Relaxed structures: amorphous Si41Y24Al18La17 oxide

A learned potential made each cell by melting and quenching, and DFT then relaxed it at 0 K.

A cell of the glass, with its volume free (Al7La6O63Si15Y9), relaxed in r2SCAN+rVV10:
100
Lattice="11.1047 0 0 0 11.1047 0 0 0 11.1047" pbc="T T T"
La 7.166 4.997 0.017
O 0.679 7.814 0.103
Y 3.132 4.177 0.349
O 1.915 10.733 0.295
O 1.593 2.145 0.421
Y 7.021 9.029 0.506
O 4.67 0.507 0.732
Al 3.443 7.764 0.733
La 10.725 9.913 0.682
O 2.723 6.177 0.751
O 9.311 3.869 1.118
O 0.276 5.411 1.242
O 5.105 7.981 1.182
Si 6.19 0.664 1.336
O 5.451 4.55 1.416
Al 1.246 6.874 1.715
O 8.838 8.847 1.76
O 6.358 2.156 1.914
Si 10.026 5.011 1.994
O 8.879 6.199 1.963
O 3.693 2.874 2.17
O 2.567 8.233 2.157
O 6.59 10.566 2.316
La 2.627 0.722 2.445
Si 5.256 3.29 2.392
Si 8.594 7.59 2.745
O 0.072 7.976 2.746
Si 5.355 7.608 2.779
O 6.948 7.58 2.778
O 0.477 10.567 2.79
O 4.443 6.402 3.293
O 1.803 6.074 3.412
O 10.414 4.892 3.599
Si 0.553 9.228 3.683
O 4.752 8.777 3.752
Al 3.124 7.756 3.869
O 5.496 3.502 3.985
O 4.498 0.755 4.173
Si 0.676 5.395 4.347
O 8.926 7.616 4.321
O 1.644 1.468 4.527
O 2.007 9.104 4.457
Y 6.174 10.331 4.558
Al 5.513 2.049 4.998
O 1.319 4.013 4.984
La 3.744 4.898 5.116
O 10.749 9.286 5.08
O 7.009 1.198 5.179
O 3.181 7.088 5.546
Si 9.293 8.68 5.503
Si 0.931 2.494 5.606
O 7.842 4.926 5.592
O 0.346 6.356 5.611
O 8.216 9.882 5.576
O 10.446 2.342 5.826
Y 3.083 0.593 6.014
Y 8.851 0.93 6.329
O 4.412 2.445 6.302
Y 1.624 8.201 6.546
O 4.984 10.505 6.515
Y 9.643 5.518 6.574
O 5.388 5.177 6.835
O 1.837 2.282 6.947
Si 6.952 4.804 6.907
O 9.42 7.805 6.868
O 1.499 10.488 7.009
O 7.082 3.212 7.361
O 2.744 5 7.41
O 5.999 8.285 7.706
O 3.461 8.747 7.707
Si 4.895 9.503 7.783
O 10.06 10.852 7.772
O 7.735 5.72 8.043
Si 0.471 10.716 8.227
Y 3.646 3.142 8.276
O 10.711 4.688 8.264
O 7.909 1.03 8.449
Al 1.291 5.103 8.435
La 4.296 6.564 8.458
Y 7.922 7.919 8.556
O 1.452 6.904 8.675
Si 7.128 2.434 8.778
O 0.678 9.328 9.15
O 5.203 10.233 9.21
O 0.838 0.853 9.255
O 5.629 2.072 9.268
O 3.315 1.257 9.641
O 1.795 3.978 9.678
O 8.03 3.237 9.838
O 4.561 4.664 9.782
Si 1.498 8.073 9.837
Al 8.458 0.178 9.914
O 8.496 9.532 9.989
Al 4.947 0.619 10.052
O 3.075 8.255 10.215
La 10.578 3.039 10.35
O 7.102 7.172 10.441
Si 1.942 0.941 10.472
O 9.785 0.811 10.822
O 6.97 0.34 11.007

A cell of the glass, with its volume free (Al6La7O63Si15Y9), relaxed in r2SCAN+rVV10:
100
Lattice="11.1107 0 0 0 11.1107 0 0 0 11.1107" pbc="T T T"
La 5.511 7.997 0.023
O 1.621 7.246 0.12
Si 8.773 7.523 0.329
O 1.98 0.019 0.5
O 6.023 1.154 0.491
O 4.078 3.096 0.493
O 0.23 1.861 0.739
O 0.519 4.825 0.713
Si 0.37 6.436 0.693
Al 5.854 2.85 0.754
Y 8.241 11.102 0.765
O 10.374 10.406 1.038
Si 0.537 0.317 1.236
Y 9.978 3.374 1.692
O 4.087 8.77 1.66
La 3.978 10.903 1.766
O 8.583 7.612 1.927
O 5.887 6.529 2.029
O 6.608 10.211 1.97
O 8.544 1.72 2.079
O 0.196 7.073 2.218
La 4.207 4.79 2.264
O 5.909 3.157 2.477
O 8.583 4.805 2.516
Al 7.567 6.249 2.46
O 0.678 0.193 2.885
O 2.712 6.421 2.964
Y 10.57 9.252 3.331
Si 1.266 6.876 3.448
Si 6.976 9.99 3.511
Y 4.377 7.845 3.583
O 10.679 3.366 3.712
O 8.556 9.892 3.817
Y 7.389 2.359 3.88
O 2.772 3.632 3.949
O 3.804 9.932 4.051
O 7.615 6.358 4.236
O 1.363 8.288 4.197
O 6.295 8.705 4.178
O 6.416 0.216 4.404
O 0.684 5.676 4.391
O 4.996 5.734 4.494
Y 0.109 1.459 4.64
Y 9.593 5.137 4.656
O 9.997 7.505 4.744
O 2.532 0.809 5.055
Al 1.826 4.585 5.097
Si 6.453 5.579 5.129
O 9.109 1.699 5.23
Al 3.185 2.42 5.157
O 7.166 4.128 5.325
Y 8.103 8.173 5.542
Si 3.29 10.505 5.46
O 10.862 10.281 5.605
O 4.688 2.72 5.829
O 1.606 3.04 6.051
Si 6.183 11.083 6.067
O 2.258 5.679 6.412
O 6.611 6.559 6.435
O 4.602 10.989 6.381
O 2.551 9.535 6.502
La 0.417 7.897 6.554
O 6.984 9.82 6.623
O 6.869 1.284 6.721
Al 8.621 1.479 6.877
O 9.984 5.037 6.857
O 0.321 1.275 6.952
Si 10.833 10.845 7.153
O 9.354 8.226 7.348
O 9.311 0.056 7.668
Si 1.316 2.502 7.673
La 5.701 3.155 7.701
O 8.671 2.907 7.849
Si 2.905 5.246 7.827
O 4.475 5.584 7.875
Al 5.972 6.505 8.047
Si 9.787 4.056 8.126
O 2.721 3.65 8.157
O 0.521 9.894 8.173
O 0.169 3.404 8.471
Y 8.034 9.374 8.588
O 1.955 1.477 8.796
O 6.835 5.154 8.781
La 2.835 10.348 8.849
O 6.313 7.963 8.87
O 2.081 5.999 9.019
O 5.008 1.43 9.078
O 9.282 4.651 9.597
O 3.413 8.212 9.589
O 7.298 0.066 9.758
Si 5.77 0.483 10.115
Si 7.741 4.911 10.085
Si 2.815 6.868 10.222
O 4.787 10.349 10.489
La 2.022 3.01 10.618
O 8.243 8.888 10.791
O 7.082 3.706 10.931
O 3.961 6.047 11.004
O 7.737 6.286 11.002
O 10.221 7.023 10.973

A cell of the glass, with its volume free (Al7La6O63Si15Y9), relaxed in r2SCAN+rVV10:
100
Lattice="11.0848 0 0 0 11.0848 0 0 0 11.0848" pbc="T T T"
Al 3.086 8.875 0.169
O 3.58 10.536 0.295
O 3.444 5.738 0.421
O 11.068 5.787 0.464
O 8.079 6.847 0.452
O 8.316 4.016 0.567
Y 9.975 2.559 0.764
La 10.488 9.841 0.949
Y 6.463 8.083 1.086
O 7.932 9.767 1.134
O 6.471 0.961 1.237
O 5.358 3.379 1.442
Al 4.806 1.634 1.522
O 2.595 8.238 1.747
Si 7.717 0.137 1.796
O 9.184 0.827 1.878
Al 2.967 6.527 1.877
O 3.054 1.889 1.955
Si 0.197 5.436 2.002
Y 8.412 5.448 2.098
O 10.419 4.141 2.394
O 1.743 5.349 2.502
O 0.595 0.995 2.739
O 6.557 6.422 2.685
O 10.527 6.689 2.849
O 5.646 9.184 2.944
Al 5.87 3.459 3.092
Si 2.078 1.439 3.21
O 10.578 9.306 3.33
O 3.82 6.581 3.437
O 5.302 1.776 3.466
O 7.584 3.667 3.505
O 7.61 11.01 3.453
Al 5.46 6.239 4.007
Si 10.919 7.854 3.955
La 3.389 9.064 3.979
Si 6.643 9.824 4.032
O 2.767 0.204 4.063
Y 10.083 0.33 4.135
O 5.104 4.494 4.245
O 1.983 2.621 4.368
Y 2.822 4.61 4.442
O 1.358 7.739 4.48
O 7.685 8.743 4.587
O 9.556 2.457 4.87
Si 8.084 3.07 4.94
Si 5.563 1.23 4.999
O 5.676 10.676 5.051
O 9.966 7.519 5.259
O 6.966 1.974 5.429
O 5.637 7.189 5.442
Si 8.77 8.523 5.787
O 0.275 0.627 5.929
O 9.501 9.946 6.004
O 4.486 1.738 6.058
O 7.935 4.24 6.118
O 1.326 4.908 6.186
Y 2.54 0.717 6.33
O 3.045 9.622 6.293
O 3.755 4.782 6.508
Y 0.023 2.856 6.559
La 1.492 7.388 6.901
Si 6.265 7.495 6.932
O 7.937 7.697 6.91
Si 2.419 4.374 7.338
O 2.149 2.777 7.374
La 5.658 3.698 7.356
Al 10.429 10.846 7.368
O 5.683 8.898 7.452
O 9.03 2.466 7.609
Si 8.71 4.083 7.612
O 10.147 4.743 7.618
Al 4.048 9.337 7.75
O 5.901 6.262 7.902
O 0.391 9.527 8.007
O 8.883 11.072 8.218
O 0.212 1.192 8.273
O 3.212 7.902 8.323
O 6.693 1.815 8.541
Si 8.26 1.373 8.675
O 3.912 10.841 8.671
O 7.741 4.47 8.811
O 2.43 5.101 8.762
O 0.341 7.103 8.798
Y 4.303 6.369 9.448
Si 0.32 8.622 9.375
O 4.923 4.12 9.516
Si 0.688 1.483 9.779
O 2.303 1.302 9.873
La 9.494 6.138 9.868
Si 3.671 0.447 10.118
O 8.592 1.816 10.204
O 9.994 8.651 10.168
O 0.507 3.017 10.327
O 1.484 8.981 10.457
Y 6.663 3.015 10.562
O 4.591 1.655 10.747
La 2.906 3.643 10.803
O 11.044 0.584 10.886
O 4.65 8.073 10.884

A cell of the glass, with its volume free (Al7La6O65Si16Y9), relaxed in r2SCAN+rVV10:
103
Lattice="11.101 0 0 0 11.101 0 0 0 11.101" pbc="T T T"
O 9.424 4.942 0.135
O 6.601 4.611 0.173
O 1.601 5.528 0.354
O 4.969 7.329 0.527
La 2.579 7.931 0.517
O 4.236 10.115 0.475
O 1.309 10.174 0.594
Si 8.117 4.405 0.897
O 1.918 1.399 1.114
O 8.216 2.796 1.059
O 8.612 9.168 1.09
Al 3.115 2.712 1.236
Al 6.215 6.197 1.179
O 4.742 2.082 1.426
O 0.142 7.54 1.361
O 6.717 10.989 1.384
Si 1.47 0.042 1.943
O 7.752 5.36 2.196
Si 7.726 9.983 2.177
Y 4.637 0.177 2.441
Y 0.666 5.577 2.411
O 11.082 0.19 2.514
O 2.724 6.834 2.566
O 5.241 5.802 2.654
O 6.701 8.775 2.733
O 2.544 3.496 2.768
O 10.087 4.093 2.89
O 2.618 10.548 2.877
La 9.307 1.828 3.044
La 10.449 9.06 3.088
Si 4.05 6.617 3.434
O 8.586 10.574 3.363
Al 8.944 5.254 3.58
O 10.008 6.644 3.607
La 5.861 3.839 4.069
O 4.661 7.977 4.068
O 3.947 1.786 4.237
O 7.363 2.268 4.215
Si 2.568 2.668 4.193
Si 5.979 8.887 4.22
O 5.471 10.425 4.318
O 1.268 1.725 4.37
O 1.034 5.665 4.63
O 3.735 5.665 4.729
O 0.942 8.252 4.782
O 7.909 4.807 4.874
Al 10.806 6.925 5.214
O 9.928 1.889 5.361
O 9.566 8.393 5.414
O 6.942 8.466 5.424
O 0.153 10.679 5.369
O 2.506 3.633 5.513
Si 2.329 5.267 5.492
Si 0.269 1.208 5.563
Y 4.232 0.2 5.906
Si 1.143 9.449 5.864
O 2.61 10.017 6.124
Y 8.229 3.119 6.308
Si 8.295 8.694 6.349
O 5.853 3.742 6.44
O 10.147 5.852 6.431
O 2.157 5.834 6.956
O 0.811 1.463 7.051
O 8.228 10.132 7.143
O 6.566 1.416 7.246
O 0.492 8.766 7.197
O 5.459 10.02 7.263
O 4.015 1.925 7.352
Si 5.48 2.626 7.542
O 4.195 7.479 7.522
O 8.246 7.483 7.474
Si 9.189 6.163 7.677
O 8.112 4.943 7.981
O 9.354 2.516 8.147
Si 4.878 8.784 8.141
Al 6.887 10.958 8.11
Al 2.718 6.814 8.227
Y 2.15 2.319 8.44
Y 9.928 0.469 8.542
Si 0.517 8.93 8.811
O 5.654 3.288 9.009
O 10.081 6.166 9.029
O 6.132 8.28 9.027
O 1.348 4.25 9.1
La 6.157 5.766 9.053
O 0.92 10.489 9.068
O 3.718 9.387 9.164
O 1.6 7.774 9.263
Y 10.282 3.915 9.45
O 7.979 0.338 9.468
O 3.435 5.816 9.528
O 10.168 8.881 9.491
O 5.553 0.035 9.594
O 2.974 0.759 9.889
O 0.283 1.732 9.905
Si 4.072 10.699 10.065
Si 2.367 4.802 10.262
Al 1.3 0.41 10.507
La 6.525 1.908 10.793
O 3.123 3.472 10.777
Y 9.635 7.353 10.938
O 7.413 6.994 11.084
Y 6.38 8.944 11.062

A cell of the glass, with its volume free (Al7La6O63Si15Y9), relaxed in r2SCAN+rVV10:
100
Lattice="10.9615 0 0 0 10.9615 0 0 0 10.9615" pbc="T T T"
O 0.88 4.544 0.009
Y 0.6 8.702 0.037
O 0.108 2.131 0.189
O 4.564 7.028 0.266
O 9.353 9.327 0.828
O 2.518 2.794 1.042
O 10.899 6.821 0.96
O 5.972 0.882 1.115
La 7.187 2.874 1.242
Al 3.768 4.037 1.179
La 7.717 7.337 1.18
O 6.451 9.326 1.19
O 9.016 1.307 1.633
Si 10.435 2.046 1.702
O 2.996 5.531 1.702
Si 3.734 7.01 1.691
O 2.58 8.182 1.755
La 2.761 0.242 1.954
O 7.668 5.006 2.094
O 0.703 9.607 2.101
O 4.971 3.321 2.158
Si 6.178 10.609 2.153
O 10.188 3.502 2.39
Y 0.69 5.259 2.419
O 0.363 1.247 2.824
O 4.807 7.231 2.839
Y 9.584 10.336 2.87
Si 1.449 8.565 3.125
O 4.851 10.374 3.084
O 7.379 0.007 3.215
O 8.452 8.419 3.232
O 1.261 7.018 3.613
Al 8.246 5.272 3.725
Al 4.538 3.137 3.803
O 9.889 5.881 3.812
O 3.44 1.748 4.008
O 2.486 9.479 4.068
O 1.145 4.167 4.286
O 4.03 4.657 4.397
O 7.147 6.454 4.398
O 0.159 8.936 4.397
Y 4.553 8.502 4.48
O 5.978 2.605 4.632
Y 10.485 2.74 4.599
Si 7.812 7.895 4.641
Al 10.687 7.152 4.785
O 8.154 3.939 4.923
O 9.487 0.608 5.122
O 6.648 8.909 5.171
La 6.777 0.286 5.41
Si 3.143 1.209 5.489
O 1.628 0.61 5.635
O 9.113 7.751 5.64
Al 1.263 9.779 5.571
Si 6.776 3.545 5.729
Si 4.212 5.328 5.834
Al 1.257 4.79 5.922
O 4.205 6.923 5.945
O 4.201 10.944 5.981
O 0.595 6.458 6.226
O 5.608 4.539 6.424
O 0.364 3.42 6.59
Si 9.688 0.013 6.667
O 3.265 2.282 6.671
O 2.848 4.959 6.724
O 2.588 9.078 6.673
O 10.883 9.889 6.767
O 7.102 2.47 6.873
O 8.195 10.576 7.177
Si 3.72 10.068 7.351
O 10.056 1.261 7.677
Y 1.193 1.79 7.711
O 8.161 5.542 7.916
Y 2.421 7.072 7.868
La 9.438 7.541 7.936
O 4.96 9.479 8.109
O 2.86 0.101 8.389
La 4.629 3.032 8.458
Y 8.061 1.674 8.652
O 4.15 6.045 8.756
O 5.854 1.318 9.017
O 0.499 6.756 9.115
O 2.132 2.781 9.387
Si 7.88 5.13 9.422
O 10.162 9.347 9.377
O 2.395 8.711 9.5
O 7.671 3.551 9.804
O 7.737 8.545 9.831
Si 2.711 10.255 9.872
Y 5.979 10.264 10.043
O 8.142 0.134 10.136
Si 4.935 5.906 10.116
O 6.568 5.925 10.069
O 9.092 5.751 10.322
Si 8.857 9.66 10.274
Al 10.832 5.859 10.467
O 4.607 4.358 10.636
Si 1.422 3.034 10.806
O 3.964 10.502 10.844
O 1.499 10.82 10.762

A cell of the glass, with its volume free (Al6La7O63Si15Y9), relaxed in r2SCAN+rVV10:
100
Lattice="11.0344 0 0 0 11.0344 0 0 0 11.0344" pbc="T T T"
Si 3.216 0.721 0.16
O 8.82 2.817 0.234
Y 4.361 3.307 0.249
O 4.248 8.371 0.308
La 6.056 9.763 0.327
O 4.743 1.094 0.517
O 6.511 4.03 0.514
O 4.056 5.433 0.686
O 0.117 1.464 0.853
O 2.442 10.684 1.091
Al 9.569 8.623 1.227
Y 1.074 3.61 1.328
O 1.735 7.972 1.512
O 10.27 7.104 1.692
Si 9.114 2.774 1.805
O 7.947 8.596 1.774
O 10.548 9.966 1.832
Si 10.653 0.544 2.064
Si 6.629 4.274 2.115
O 2.95 3.075 2.198
La 3.872 6.818 2.311
O 9.136 1.166 2.358
O 10.321 3.58 2.442
O 6.692 5.837 2.414
Si 0.684 6.987 2.351
O 1.391 5.55 2.509
O 7.797 3.289 2.69
O 6.013 10.777 2.654
O 5.345 3.548 2.796
Al 7.287 7.422 2.858
O 5.729 8.217 3.042
Y 1.755 9.728 3.045
O 0.614 0.641 3.352
Si 3.844 3.478 3.453
O 3.755 9.637 3.679
Si 5.357 9.688 3.685
O 0.791 7.665 3.847
La 7.315 1.013 4.066
O 3.504 4.884 4.146
O 3.801 2.12 4.427
O 8.182 7.14 4.351
O 6.122 10.038 5.092
Y 1.553 5.523 5.169
O 9.239 1.943 5.345
O 0.78 3.502 5.33
O 1.395 9.745 5.34
O 5.818 6.895 5.353
La 1.326 1.386 5.472
O 8.922 10.396 5.454
O 10.483 5.938 5.647
Si 7.384 6.517 5.644
La 10.134 8.211 5.667
O 6.159 2.24 5.774
O 3.334 7.742 5.819
Si 4.58 2.008 5.881
O 7.589 4.952 6.018
Y 9.747 4.013 6.068
Si 9.331 0.664 6.347
Si 2.191 8.824 6.417
Si 4.741 7.24 6.542
O 4.104 0.666 6.63
O 4.026 3.312 6.652
O 7.915 7.45 6.883
O 1.129 7.658 6.916
O 10.728 0.751 7.131
Y 6.936 9.606 7.153
O 8.018 0.756 7.346
O 4.672 5.87 7.379
Y 6.023 4.056 7.521
O 1.916 4.968 7.503
O 5.209 8.407 7.538
O 2.574 9.761 7.65
O 2.192 1.896 8.014
Al 2.934 3.603 8.004
Al 3.149 0.322 8.065
O 9.237 9.215 8.07
Al 1.39 6.475 8.242
O 10.015 3.682 8.279
O 10.763 6.251 8.794
Si 7.664 0.951 8.947
O 7.276 2.514 9.141
O 6.945 5.178 9.111
O 6.526 10.868 9.136
O 4.218 3.867 9.185
Y 8.389 7.049 9.157
Si 10.418 4.785 9.434
O 2.461 7.185 9.377
Si 9.842 9.88 9.417
La 0.241 1.704 9.51
O 0.365 10.237 9.619
O 9.051 0.342 9.684
La 4.816 6.573 9.741
O 3.329 10.925 9.754
O 6.717 7.989 9.974
Al 7.764 3.929 10.255
O 0.592 4.107 10.263
O 9.107 5.175 10.314
O 9.448 8.748 10.526
Y 2.227 9.004 10.504
O 2.425 2.113 10.844
